Relaxed structures from a DFT study of an adlayer of SiH3 on Pt(111)

They can include metastable forms and reference structures, such as a clean host or a free molecule. Learned potentials proposed many of the starting structures, and made any amorphous part.

A slab (H3Pt76Si), relaxed in rev-vdW-DF2 with the first 38 atoms held:
80
Lattice="12.1874 0 0 -6.0937 10.5546 0 0 0 22.5" pbc="T T F"
Pt 0 0 6
Pt 4.811 0.555 6
Pt 9.622 1.111 6
Pt 2.245 1.667 6
Pt 7.056 2.222 6
Pt -0.321 2.777 6
Pt 4.49 3.333 6
Pt 9.301 3.889 6
Pt 1.924 4.444 6
Pt 6.735 5 6
Pt -0.641 5.555 6
Pt 4.169 6.111 6
Pt -3.207 6.666 6
Pt 1.604 7.222 6
Pt 6.414 7.777 6
Pt -0.962 8.333 6
Pt 3.849 8.888 6
Pt -3.528 9.444 6
Pt 1.283 9.999 6
Pt 3.207 0.37 8.283
Pt 8.018 0.926 8.283
Pt 0.641 1.481 8.283
Pt 5.452 2.037 8.283
Pt 10.263 2.592 8.283
Pt 2.886 3.148 8.283
Pt 7.697 3.703 8.283
Pt 0.321 4.259 8.283
Pt 5.132 4.814 8.283
Pt -2.245 5.37 8.283
Pt 2.566 5.925 8.283
Pt 7.377 6.481 8.283
Pt 0 7.036 8.283
Pt 4.811 7.592 8.283
Pt -2.566 8.147 8.283
Pt 2.245 8.703 8.283
Pt -5.132 9.258 8.283
Pt -0.321 9.814 8.283
Pt 4.49 10.369 8.283
Pt 1.609 0.183 10.544
Pt 11.226 1.293 10.541
Pt 8.656 2.404 10.542
Pt 1.292 2.955 10.542
Pt 6.096 3.515 10.544
Pt -1.279 4.072 10.54
Pt 3.534 4.62 10.541
Pt 8.343 5.185 10.541
Pt 0.966 5.736 10.541
Pt 5.778 6.295 10.54
Pt -1.598 6.856 10.542
Pt 3.209 7.403 10.541
Pt -4.161 7.966 10.541
Pt 0.643 8.517 10.543
Pt 5.454 9.072 10.541
Pt 2.882 10.184 10.541
Pt 6.404 0.738 10.564
Pt 3.861 1.839 10.564
Pt -1.914 9.642 10.563
Pt 0.01 0.009 12.834
Pt 9.633 1.119 12.834
Pt 2.25 1.678 12.837
Pt 7.07 2.231 12.836
Pt -0.315 2.787 12.833
Pt 4.495 3.348 12.838
Pt 9.31 3.898 12.833
Pt 1.932 4.453 12.834
Pt 6.744 5.007 12.835
Pt -0.633 5.561 12.834
Pt 4.178 6.12 12.832
Pt -3.2 6.673 12.836
Pt 1.611 7.23 12.833
Pt 6.422 7.786 12.832
Pt -0.956 8.336 12.837
Pt 3.859 8.895 12.832
Pt -3.52 9.446 12.838
Pt 1.298 10.006 12.838
Pt 4.82 0.564 12.981
Si 4.837 0.599 15.316
H 3.58 1.23 15.827
H 6.009 1.387 15.812
H -1.162 9.759 15.848

A slab (H6Pt76Si2), relaxed in rev-vdW-DF2 with the first 38 atoms held:
84
Lattice="12.1874 0 0 -6.0937 10.5546 0 0 0 22.5" pbc="T T F"
Pt 0 0 6
Pt 4.811 0.555 6
Pt 9.622 1.111 6
Pt 2.245 1.667 6
Pt 7.056 2.222 6
Pt -0.321 2.777 6
Pt 4.49 3.333 6
Pt 9.301 3.889 6
Pt 1.924 4.444 6
Pt 6.735 5 6
Pt -0.641 5.555 6
Pt 4.169 6.111 6
Pt -3.207 6.666 6
Pt 1.604 7.222 6
Pt 6.414 7.777 6
Pt -0.962 8.333 6
Pt 3.849 8.888 6
Pt -3.528 9.444 6
Pt 1.283 9.999 6
Pt 3.207 0.37 8.283
Pt 8.018 0.926 8.283
Pt 0.641 1.481 8.283
Pt 5.452 2.037 8.283
Pt 10.263 2.592 8.283
Pt 2.886 3.148 8.283
Pt 7.697 3.703 8.283
Pt 0.321 4.259 8.283
Pt 5.132 4.814 8.283
Pt -2.245 5.37 8.283
Pt 2.566 5.925 8.283
Pt 7.377 6.481 8.283
Pt 0 7.036 8.283
Pt 4.811 7.592 8.283
Pt -2.566 8.147 8.283
Pt 2.245 8.703 8.283
Pt -5.132 9.258 8.283
Pt -0.321 9.814 8.283
Pt 4.49 10.369 8.283
Pt 1.611 0.189 10.542
Pt 11.232 1.299 10.54
Pt 8.655 2.404 10.54
Pt 6.088 3.516 10.542
Pt -1.277 4.071 10.54
Pt 8.341 5.184 10.539
Pt 5.771 6.294 10.539
Pt -1.593 6.85 10.541
Pt 3.208 7.402 10.542
Pt -4.161 7.965 10.538
Pt 0.646 8.509 10.541
Pt 5.455 9.074 10.539
Pt 2.883 10.184 10.539
Pt 6.402 0.735 10.562
Pt 3.86 1.839 10.563
Pt 1.299 2.969 10.561
Pt 3.52 4.62 10.56
Pt 0.976 5.723 10.563
Pt -1.913 9.639 10.561
Pt 0.008 0.006 12.832
Pt 9.631 1.118 12.831
Pt 2.246 1.67 12.837
Pt 7.07 2.228 12.832
Pt -0.316 2.781 12.833
Pt 4.502 3.347 12.836
Pt 9.311 3.897 12.831
Pt 6.747 5.007 12.832
Pt -0.637 5.564 12.836
Pt 4.185 6.122 12.833
Pt -3.202 6.673 12.832
Pt 1.608 7.235 12.835
Pt 6.423 7.785 12.829
Pt -0.957 8.335 12.835
Pt 3.859 8.894 12.831
Pt -3.521 9.442 12.835
Pt 1.298 10.007 12.835
Pt 4.817 0.562 12.981
Pt 1.933 4.453 12.98
Si 4.783 0.61 15.315
Si 1.999 4.449 15.314
H 3.448 1.077 15.805
H 5.833 1.545 15.829
H 3.379 4.126 15.797
H 1.609 5.794 15.842
H 1.052 3.423 15.851
H -1.05 9.796 15.86

A slab (H6Pt76Si2), relaxed in rev-vdW-DF2 with the first 38 atoms held:
84
Lattice="12.1874 0 0 -6.0937 10.5546 0 0 0 22.5" pbc="T T F"
Pt 0 0 6
Pt 4.811 0.555 6
Pt 9.622 1.111 6
Pt 2.245 1.667 6
Pt 7.056 2.222 6
Pt -0.321 2.777 6
Pt 4.49 3.333 6
Pt 9.301 3.889 6
Pt 1.924 4.444 6
Pt 6.735 5 6
Pt -0.641 5.555 6
Pt 4.169 6.111 6
Pt -3.207 6.666 6
Pt 1.604 7.222 6
Pt 6.414 7.777 6
Pt -0.962 8.333 6
Pt 3.849 8.888 6
Pt -3.528 9.444 6
Pt 1.283 9.999 6
Pt 3.207 0.37 8.283
Pt 8.018 0.926 8.283
Pt 0.641 1.481 8.283
Pt 5.452 2.037 8.283
Pt 10.263 2.592 8.283
Pt 2.886 3.148 8.283
Pt 7.697 3.703 8.283
Pt 0.321 4.259 8.283
Pt 5.132 4.814 8.283
Pt -2.245 5.37 8.283
Pt 2.566 5.925 8.283
Pt 7.377 6.481 8.283
Pt 0 7.036 8.283
Pt 4.811 7.592 8.283
Pt -2.566 8.147 8.283
Pt 2.245 8.703 8.283
Pt -5.132 9.258 8.283
Pt -0.321 9.814 8.283
Pt 4.49 10.369 8.283
Pt 11.227 1.287 10.54
Pt 3.856 1.843 10.541
Pt 8.661 2.404 10.541
Pt 1.288 2.954 10.537
Pt 6.1 3.512 10.54
Pt -1.279 4.072 10.54
Pt 3.533 4.626 10.539
Pt 8.345 5.191 10.54
Pt 0.966 5.743 10.54
Pt 5.78 6.298 10.54
Pt -1.597 6.856 10.541
Pt 3.208 7.407 10.541
Pt 5.449 9.072 10.542
Pt 1.614 0.171 10.561
Pt 6.42 0.725 10.562
Pt -4.16 7.977 10.562
Pt 0.644 8.531 10.56
Pt -1.933 9.625 10.563
Pt 2.873 10.181 10.562
Pt 0.006 0.011 12.835
Pt 4.818 0.569 12.836
Pt 9.632 1.121 12.834
Pt 2.246 1.683 12.834
Pt 7.061 2.236 12.835
Pt -0.314 2.786 12.832
Pt 4.497 3.342 12.832
Pt 9.308 3.893 12.833
Pt 1.932 4.45 12.83
Pt 6.742 5.008 12.833
Pt -0.636 5.56 12.833
Pt 4.175 6.119 12.83
Pt -3.203 6.668 12.833
Pt 1.611 7.22 12.835
Pt 6.424 7.778 12.834
Pt -0.949 8.332 12.836
Pt 3.863 8.896 12.835
Pt -3.52 9.453 12.98
Pt 1.293 10.004 12.98
Si -3.46 9.517 15.313
Si 1.273 9.992 15.314
H 6.948 0.779 15.832
H 0.31 8.963 15.819
H 2.637 9.674 15.84
H -4.766 10.019 15.846
H -2.369 10.426 15.786
H -3.208 8.145 15.857

A slab (H6Pt76Si2), relaxed in rev-vdW-DF2 with the first 38 atoms held:
84
Lattice="12.1874 0 0 -6.0937 10.5546 0 0 0 22.5" pbc="T T F"
Pt 0 0 6
Pt 4.811 0.555 6
Pt 9.622 1.111 6
Pt 2.245 1.667 6
Pt 7.056 2.222 6
Pt -0.321 2.777 6
Pt 4.49 3.333 6
Pt 9.301 3.889 6
Pt 1.924 4.444 6
Pt 6.735 5 6
Pt -0.641 5.555 6
Pt 4.169 6.111 6
Pt -3.207 6.666 6
Pt 1.604 7.222 6
Pt 6.414 7.777 6
Pt -0.962 8.333 6
Pt 3.849 8.888 6
Pt -3.528 9.444 6
Pt 1.283 9.999 6
Pt 3.207 0.37 8.283
Pt 8.018 0.926 8.283
Pt 0.641 1.481 8.283
Pt 5.452 2.037 8.283
Pt 10.263 2.592 8.283
Pt 2.886 3.148 8.283
Pt 7.697 3.703 8.283
Pt 0.321 4.259 8.283
Pt 5.132 4.814 8.283
Pt -2.245 5.37 8.283
Pt 2.566 5.925 8.283
Pt 7.377 6.481 8.283
Pt 0 7.036 8.283
Pt 4.811 7.592 8.283
Pt -2.566 8.147 8.283
Pt 2.245 8.703 8.283
Pt -5.132 9.258 8.283
Pt -0.321 9.814 8.283
Pt 4.49 10.369 8.283
Pt 1.608 0.177 10.541
Pt 6.417 0.741 10.54
Pt 3.845 1.852 10.539
Pt 8.667 2.411 10.542
Pt 6.1 3.521 10.539
Pt 3.523 4.627 10.538
Pt 0.957 5.739 10.541
Pt 5.779 6.293 10.54
Pt 3.209 7.406 10.539
Pt 0.639 8.515 10.54
Pt 5.463 9.072 10.541
Pt -1.924 9.624 10.542
Pt 2.895 10.188 10.539
Pt 11.238 1.306 10.562
Pt 1.27 2.958 10.562
Pt -1.272 4.061 10.563
Pt 8.354 5.191 10.56
Pt -1.612 6.841 10.562
Pt -4.155 7.945 10.563
Pt 0.005 0.002 12.837
Pt 4.821 0.561 12.831
Pt 9.629 1.111 12.834
Pt 2.258 1.675 12.833
Pt 7.063 2.228 12.833
Pt 4.499 3.341 12.83
Pt 9.301 3.893 12.836
Pt 1.94 4.451 12.832
Pt 6.739 5.003 12.834
Pt -0.629 5.568 12.836
Pt 4.179 6.119 12.83
Pt 1.615 7.229 12.832
Pt 6.419 7.786 12.834
Pt -0.949 8.343 12.833
Pt 3.853 8.895 12.832
Pt -3.525 9.458 12.836
Pt 1.291 10.008 12.83
Pt -0.314 2.785 12.981
Pt -3.2 6.674 12.98
Si -0.304 2.867 15.314
Si -3.182 6.651 15.315
H 0.959 2.266 15.845
H -0.396 4.285 15.788
H 8.914 5.245 15.82
H -1.915 7.263 15.828
H 7.843 7.43 15.845
H 10.716 2.105 15.858

A slab (H6Pt76Si2), relaxed in rev-vdW-DF2 with the first 38 atoms held:
84
Lattice="12.1874 0 0 -6.0937 10.5546 0 0 0 22.5" pbc="T T F"
Pt 0 0 6
Pt 4.811 0.555 6
Pt 9.622 1.111 6
Pt 2.245 1.667 6
Pt 7.056 2.222 6
Pt -0.321 2.777 6
Pt 4.49 3.333 6
Pt 9.301 3.889 6
Pt 1.924 4.444 6
Pt 6.735 5 6
Pt -0.641 5.555 6
Pt 4.169 6.111 6
Pt -3.207 6.666 6
Pt 1.604 7.222 6
Pt 6.414 7.777 6
Pt -0.962 8.333 6
Pt 3.849 8.888 6
Pt -3.528 9.444 6
Pt 1.283 9.999 6
Pt 3.207 0.37 8.283
Pt 8.018 0.926 8.283
Pt 0.641 1.481 8.283
Pt 5.452 2.037 8.283
Pt 10.263 2.592 8.283
Pt 2.886 3.148 8.283
Pt 7.697 3.703 8.283
Pt 0.321 4.259 8.283
Pt 5.132 4.814 8.283
Pt -2.245 5.37 8.283
Pt 2.566 5.925 8.283
Pt 7.377 6.481 8.283
Pt 0 7.036 8.283
Pt 4.811 7.592 8.283
Pt -2.566 8.147 8.283
Pt 2.245 8.703 8.283
Pt -5.132 9.258 8.283
Pt -0.321 9.814 8.283
Pt 4.49 10.369 8.283
Pt 1.606 0.183 10.538
Pt 11.221 1.291 10.538
Pt 3.862 1.849 10.54
Pt 8.661 2.406 10.544
Pt 1.285 2.962 10.538
Pt -1.287 4.076 10.54
Pt 3.534 4.624 10.542
Pt 0.966 5.745 10.539
Pt -1.601 6.854 10.54
Pt 3.215 7.4 10.542
Pt -4.168 7.96 10.542
Pt 5.45 9.065 10.54
Pt -1.919 9.628 10.542
Pt 6.428 0.733 10.561
Pt 6.107 3.522 10.56
Pt 8.329 5.183 10.561
Pt 5.785 6.278 10.563
Pt 0.653 8.531 10.561
Pt 2.877 10.179 10.561
Pt 0.011 0.008 12.831
Pt 4.812 0.564 12.836
Pt 9.637 1.119 12.833
Pt 2.249 1.676 12.829
Pt 7.058 2.227 12.836
Pt -0.31 2.784 12.829
Pt 4.494 3.336 12.834
Pt 9.316 3.896 12.835
Pt 1.932 4.45 12.832
Pt -0.631 5.562 12.834
Pt 4.173 6.122 12.836
Pt -3.194 6.676 12.834
Pt 1.607 7.225 12.836
Pt 6.422 7.787 12.834
Pt -0.953 8.336 12.834
Pt 3.861 8.895 12.835
Pt -3.519 9.451 12.833
Pt 6.744 5.006 12.976
Pt 1.292 10.007 12.978
Si 6.782 4.939 15.31
Si 1.306 10.126 15.31
H 7.191 0.983 15.768
H 5.723 4.013 15.82
H 8.114 4.455 15.796
H 2.617 9.641 15.842
H 6.536 6.308 15.862
H 0.21 9.275 15.869

A slab (H9Pt76Si3), relaxed in rev-vdW-DF2 with the first 38 atoms held:
88
Lattice="12.1874 0 0 -6.0937 10.5546 0 0 0 22.5" pbc="T T F"
Pt 0 0 6
Pt 4.811 0.555 6
Pt 9.622 1.111 6
Pt 2.245 1.667 6
Pt 7.056 2.222 6
Pt -0.321 2.777 6
Pt 4.49 3.333 6
Pt 9.301 3.889 6
Pt 1.924 4.444 6
Pt 6.735 5 6
Pt -0.641 5.555 6
Pt 4.169 6.111 6
Pt -3.207 6.666 6
Pt 1.604 7.222 6
Pt 6.414 7.777 6
Pt -0.962 8.333 6
Pt 3.849 8.888 6
Pt -3.528 9.444 6
Pt 1.283 9.999 6
Pt 3.207 0.37 8.283
Pt 8.018 0.926 8.283
Pt 0.641 1.481 8.283
Pt 5.452 2.037 8.283
Pt 10.263 2.592 8.283
Pt 2.886 3.148 8.283
Pt 7.697 3.703 8.283
Pt 0.321 4.259 8.283
Pt 5.132 4.814 8.283
Pt -2.245 5.37 8.283
Pt 2.566 5.925 8.283
Pt 7.377 6.481 8.283
Pt 0 7.036 8.283
Pt 4.811 7.592 8.283
Pt -2.566 8.147 8.283
Pt 2.245 8.703 8.283
Pt -5.132 9.258 8.283
Pt -0.321 9.814 8.283
Pt 4.49 10.369 8.283
Pt 1.612 0.191 10.54
Pt 11.231 1.297 10.537
Pt 8.654 2.406 10.54
Pt -1.285 4.072 10.539
Pt -1.599 6.849 10.539
Pt 3.214 7.396 10.54
Pt -4.161 7.965 10.54
Pt 0.646 8.51 10.538
Pt 5.457 9.067 10.538
Pt 2.884 10.183 10.537
Pt 6.404 0.743 10.561
Pt 3.866 1.844 10.562
Pt 1.298 2.97 10.56
Pt 6.096 3.532 10.562
Pt 3.521 4.618 10.561
Pt 8.326 5.183 10.56
Pt 0.975 5.722 10.56
Pt 5.781 6.281 10.56
Pt -1.912 9.642 10.56
Pt 0.008 0.007 12.83
Pt 9.63 1.117 12.829
Pt 2.245 1.67 12.834
Pt 7.071 2.222 12.833
Pt -0.314 2.778 12.83
Pt 4.5 3.339 12.834
Pt 9.319 3.895 12.833
Pt -0.635 5.563 12.832
Pt 4.178 6.125 12.832
Pt -3.196 6.674 12.831
Pt 1.605 7.237 12.832
Pt 6.418 7.791 12.831
Pt -0.956 8.335 12.831
Pt 3.858 8.895 12.829
Pt -3.522 9.441 12.833
Pt 1.298 10.004 12.832
Pt 4.816 0.558 12.98
Pt 1.931 4.454 12.979
Pt 6.748 5.006 12.979
Si 4.84 0.567 15.315
Si 1.934 4.474 15.314
Si 6.77 5.044 15.313
H 6.235 0.769 15.819
H 3.981 1.676 15.837
H 1.374 3.191 15.842
H 3.33 4.633 15.831
H 8.168 5.214 15.821
H 1.103 5.609 15.827
H 5.935 6.178 15.821
H -1.773 9.822 15.845
H 6.216 3.763 15.855

A slab (H9Pt76Si3), relaxed in rev-vdW-DF2 with the first 38 atoms held:
88
Lattice="12.1874 0 0 -6.0937 10.5546 0 0 0 22.5" pbc="T T F"
Pt 0 0 6
Pt 4.811 0.555 6
Pt 9.622 1.111 6
Pt 2.245 1.667 6
Pt 7.056 2.222 6
Pt -0.321 2.777 6
Pt 4.49 3.333 6
Pt 9.301 3.889 6
Pt 1.924 4.444 6
Pt 6.735 5 6
Pt -0.641 5.555 6
Pt 4.169 6.111 6
Pt -3.207 6.666 6
Pt 1.604 7.222 6
Pt 6.414 7.777 6
Pt -0.962 8.333 6
Pt 3.849 8.888 6
Pt -3.528 9.444 6
Pt 1.283 9.999 6
Pt 3.207 0.37 8.283
Pt 8.018 0.926 8.283
Pt 0.641 1.481 8.283
Pt 5.452 2.037 8.283
Pt 10.263 2.592 8.283
Pt 2.886 3.148 8.283
Pt 7.697 3.703 8.283
Pt 0.321 4.259 8.283
Pt 5.132 4.814 8.283
Pt -2.245 5.37 8.283
Pt 2.566 5.925 8.283
Pt 7.377 6.481 8.283
Pt 0 7.036 8.283
Pt 4.811 7.592 8.283
Pt -2.566 8.147 8.283
Pt 2.245 8.703 8.283
Pt -5.132 9.258 8.283
Pt -0.321 9.814 8.283
Pt 4.49 10.369 8.283
Pt 1.599 0.184 10.54
Pt 3.847 1.85 10.539
Pt 3.531 4.627 10.539
Pt 8.346 5.173 10.539
Pt 0.969 5.742 10.539
Pt 5.777 6.287 10.537
Pt -1.599 6.844 10.538
Pt -4.171 7.96 10.537
Pt 0.65 8.522 10.54
Pt -1.918 9.629 10.537
Pt 6.43 0.748 10.56
Pt 11.228 1.308 10.56
Pt 8.652 2.395 10.561
Pt 1.27 2.961 10.56
Pt 6.106 3.502 10.558
Pt -1.275 4.058 10.56
Pt 3.218 7.42 10.56
Pt 5.443 9.074 10.559
Pt 2.904 10.175 10.562
Pt 4.818 0.556 12.831
Pt 9.629 1.115 12.834
Pt 2.262 1.673 12.832
Pt 4.496 3.342 12.832
Pt 9.309 3.901 12.832
Pt 1.934 4.451 12.833
Pt 6.737 5.016 12.831
Pt -0.638 5.567 12.831
Pt 4.174 6.112 12.831
Pt -3.198 6.672 12.829
Pt 1.608 7.218 12.834
Pt 6.431 7.781 12.83
Pt -0.954 8.34 12.831
Pt -3.518 9.449 12.828
Pt 1.284 10.002 12.833
Pt -6.079 10.552 12.832
Pt 7.061 2.233 12.977
Pt -0.31 2.78 12.977
Pt 3.856 8.889 12.978
Si 7.025 2.329 15.309
Si -0.295 2.761 15.312
Si 3.961 8.9 15.311
H 10.873 1.794 15.829
H 1.051 2.35 15.822
H 8.258 3.007 15.823
H 5.829 3.092 15.788
H -0.619 4.124 15.84
H 3.769 7.514 15.844
H 5.289 9.412 15.778
H 6.967 0.944 15.872
H 2.889 9.784 15.866

A slab (H9Pt76Si3), relaxed in rev-vdW-DF2 with the first 38 atoms held:
88
Lattice="12.1874 0 0 -6.0937 10.5546 0 0 0 22.5" pbc="T T F"
Pt 0 0 6
Pt 4.811 0.555 6
Pt 9.622 1.111 6
Pt 2.245 1.667 6
Pt 7.056 2.222 6
Pt -0.321 2.777 6
Pt 4.49 3.333 6
Pt 9.301 3.889 6
Pt 1.924 4.444 6
Pt 6.735 5 6
Pt -0.641 5.555 6
Pt 4.169 6.111 6
Pt -3.207 6.666 6
Pt 1.604 7.222 6
Pt 6.414 7.777 6
Pt -0.962 8.333 6
Pt 3.849 8.888 6
Pt -3.528 9.444 6
Pt 1.283 9.999 6
Pt 3.207 0.37 8.283
Pt 8.018 0.926 8.283
Pt 0.641 1.481 8.283
Pt 5.452 2.037 8.283
Pt 10.263 2.592 8.283
Pt 2.886 3.148 8.283
Pt 7.697 3.703 8.283
Pt 0.321 4.259 8.283
Pt 5.132 4.814 8.283
Pt -2.245 5.37 8.283
Pt 2.566 5.925 8.283
Pt 7.377 6.481 8.283
Pt 0 7.036 8.283
Pt 4.811 7.592 8.283
Pt -2.566 8.147 8.283
Pt 2.245 8.703 8.283
Pt -5.132 9.258 8.283
Pt -0.321 9.814 8.283
Pt 4.49 10.369 8.283
Pt 6.412 0.742 10.539
Pt 11.237 1.292 10.538
Pt 3.856 1.855 10.542
Pt 8.66 2.408 10.538
Pt -1.285 4.07 10.541
Pt -1.602 6.844 10.54
Pt 3.213 7.399 10.54
Pt 0.639 8.51 10.536
Pt 5.46 9.066 10.541
Pt 2.89 10.18 10.536
Pt 1.619 0.179 10.56
Pt 1.294 2.969 10.558
Pt 6.098 3.536 10.559
Pt 3.52 4.626 10.56
Pt 8.327 5.189 10.561
Pt 0.973 5.723 10.56
Pt 5.784 6.287 10.56
Pt -4.16 7.975 10.56
Pt -1.934 9.625 10.56
Pt 0.001 0.01 12.833
Pt 4.823 0.561 12.832
Pt 9.623 1.12 12.827
Pt 2.245 1.674 12.832
Pt 7.064 2.221 12.832
Pt -0.315 2.778 12.832
Pt 4.505 3.332 12.833
Pt 9.315 3.893 12.833
Pt -0.635 5.565 12.832
Pt 4.174 6.124 12.832
Pt -3.197 6.67 12.832
Pt 1.607 7.235 12.831
Pt 6.418 7.786 12.835
Pt -0.947 8.339 12.834
Pt 3.855 8.897 12.83
Pt 1.293 10.004 12.829
Pt 1.932 4.452 12.976
Pt 6.744 5.004 12.979
Pt -3.519 9.448 12.978
Si 1.992 4.439 15.31
Si 6.73 5.068 15.313
Si -3.516 9.489 15.312
H 2.25 3.055 15.82
H 8.109 4.834 15.845
H 3.08 5.339 15.809
H 6.252 6.402 15.797
H -4.824 10.009 15.822
H -2.42 10.374 15.818
H 5.818 4.01 15.851
H 0.685 4.919 15.859
H -3.306 8.108 15.851

A slab (H9Pt76Si3), relaxed in rev-vdW-DF2 with the first 38 atoms held:
88
Lattice="12.1874 0 0 -6.0937 10.5546 0 0 0 22.5" pbc="T T F"
Pt 0 0 6
Pt 4.811 0.555 6
Pt 9.622 1.111 6
Pt 2.245 1.667 6
Pt 7.056 2.222 6
Pt -0.321 2.777 6
Pt 4.49 3.333 6
Pt 9.301 3.889 6
Pt 1.924 4.444 6
Pt 6.735 5 6
Pt -0.641 5.555 6
Pt 4.169 6.111 6
Pt -3.207 6.666 6
Pt 1.604 7.222 6
Pt 6.414 7.777 6
Pt -0.962 8.333 6
Pt 3.849 8.888 6
Pt -3.528 9.444 6
Pt 1.283 9.999 6
Pt 3.207 0.37 8.283
Pt 8.018 0.926 8.283
Pt 0.641 1.481 8.283
Pt 5.452 2.037 8.283
Pt 10.263 2.592 8.283
Pt 2.886 3.148 8.283
Pt 7.697 3.703 8.283
Pt 0.321 4.259 8.283
Pt 5.132 4.814 8.283
Pt -2.245 5.37 8.283
Pt 2.566 5.925 8.283
Pt 7.377 6.481 8.283
Pt 0 7.036 8.283
Pt 4.811 7.592 8.283
Pt -2.566 8.147 8.283
Pt 2.245 8.703 8.283
Pt -5.132 9.258 8.283
Pt -0.321 9.814 8.283
Pt 4.49 10.369 8.283
Pt 8.66 2.398 10.538
Pt 6.088 3.516 10.539
Pt -1.275 4.063 10.538
Pt 8.341 5.181 10.537
Pt 5.773 6.3 10.538
Pt -1.595 6.847 10.538
Pt 3.214 7.408 10.541
Pt -4.162 7.966 10.539
Pt 0.645 8.51 10.54
Pt 2.885 10.184 10.54
Pt 1.597 0.189 10.562
Pt 6.4 0.735 10.56
Pt 11.242 1.287 10.56
Pt 3.855 1.836 10.563
Pt 1.3 2.969 10.562
Pt 3.52 4.621 10.561
Pt 0.977 5.724 10.559
Pt 5.463 9.091 10.56
Pt -1.921 9.639 10.558
Pt 9.627 1.122 12.833
Pt 2.253 1.672 12.835
Pt 7.068 2.23 12.829
Pt -0.32 2.789 12.833
Pt 4.502 3.343 12.834
Pt 9.309 3.897 12.829
Pt 6.745 5.001 12.831
Pt -0.639 5.564 12.83
Pt 4.184 6.118 12.833
Pt -3.204 6.67 12.829
Pt 1.606 7.235 12.83
Pt 6.42 7.778 12.83
Pt -0.956 8.329 12.831
Pt 3.858 8.887 12.833
Pt -3.516 9.439 12.834
Pt 1.3 10.008 12.831
Pt 0.007 0.006 12.979
Pt 4.823 0.556 12.978
Pt 1.932 4.454 12.979
Si 0.06 0.07 15.312
Si 4.841 0.457 15.311
Si 1.922 4.541 15.312
H 6.241 0.293 15.816
H 1.344 0.672 15.793
H 11.114 0.897 15.834
H 3.286 4.23 15.845
H 1.523 5.903 15.787
H -2.073 9.857 15.796
H 4.269 1.72 15.876
H 0.952 3.541 15.858
H 6.038 9.239 15.865

A slab (H12Pt76Si4), relaxed in rev-vdW-DF2 with the first 38 atoms held:
92
Lattice="12.1874 0 0 -6.0937 10.5546 0 0 0 22.5" pbc="T T F"
Pt 0 0 6
Pt 4.811 0.555 6
Pt 9.622 1.111 6
Pt 2.245 1.667 6
Pt 7.056 2.222 6
Pt -0.321 2.777 6
Pt 4.49 3.333 6
Pt 9.301 3.889 6
Pt 1.924 4.444 6
Pt 6.735 5 6
Pt -0.641 5.555 6
Pt 4.169 6.111 6
Pt -3.207 6.666 6
Pt 1.604 7.222 6
Pt 6.414 7.777 6
Pt -0.962 8.333 6
Pt 3.849 8.888 6
Pt -3.528 9.444 6
Pt 1.283 9.999 6
Pt 3.207 0.37 8.283
Pt 8.018 0.926 8.283
Pt 0.641 1.481 8.283
Pt 5.452 2.037 8.283
Pt 10.263 2.592 8.283
Pt 2.886 3.148 8.283
Pt 7.697 3.703 8.283
Pt 0.321 4.259 8.283
Pt 5.132 4.814 8.283
Pt -2.245 5.37 8.283
Pt 2.566 5.925 8.283
Pt 7.377 6.481 8.283
Pt 0 7.036 8.283
Pt 4.811 7.592 8.283
Pt -2.566 8.147 8.283
Pt 2.245 8.703 8.283
Pt -5.132 9.258 8.283
Pt -0.321 9.814 8.283
Pt 4.49 10.369 8.283
Pt 6.417 0.736 10.537
Pt 11.237 1.291 10.538
Pt 3.855 1.855 10.539
Pt 8.662 2.4 10.536
Pt -1.283 4.071 10.538
Pt -1.603 6.844 10.538
Pt 0.642 8.508 10.537
Pt 1.612 0.175 10.559
Pt 1.295 2.971 10.558
Pt 6.097 3.533 10.558
Pt 3.521 4.634 10.56
Pt 8.327 5.186 10.558
Pt 0.978 5.728 10.559
Pt 5.785 6.286 10.561
Pt 3.221 7.414 10.56
Pt -4.167 7.975 10.558
Pt 5.445 9.063 10.56
Pt -1.937 9.624 10.559
Pt 2.9 10.168 10.556
Pt 0.006 0.009 12.831
Pt 4.82 0.56 12.83
Pt 9.62 1.126 12.827
Pt 2.247 1.669 12.83
Pt 7.062 2.22 12.828
Pt -0.315 2.776 12.829
Pt 4.502 3.327 12.831
Pt 9.317 3.892 12.828
Pt -0.638 5.563 12.831
Pt 4.176 6.115 12.83
Pt -3.196 6.665 12.829
Pt 1.605 7.226 12.83
Pt 6.423 7.781 12.834
Pt -0.948 8.338 12.831
Pt 1.288 10.006 12.828
Pt 1.93 4.448 12.976
Pt 6.745 4.999 12.978
Pt 3.853 8.898 12.978
Pt -3.517 9.444 12.976
Si 1.963 4.427 15.31
Si 6.821 4.995 15.311
Si 3.822 8.992 15.31
Si -3.521 9.454 15.31
H 2.202 0.256 15.824
H 1.05 3.364 15.835
H 6.507 3.629 15.838
H 3.348 4.155 15.811
H 8.18 5.394 15.797
H 1.516 5.753 15.844
H -4.513 8.461 15.832
H -2.166 9.095 15.836
H 2.604 9.716 15.793
H 5.034 9.707 15.822
H 5.819 5.963 15.857
H 3.81 7.606 15.875
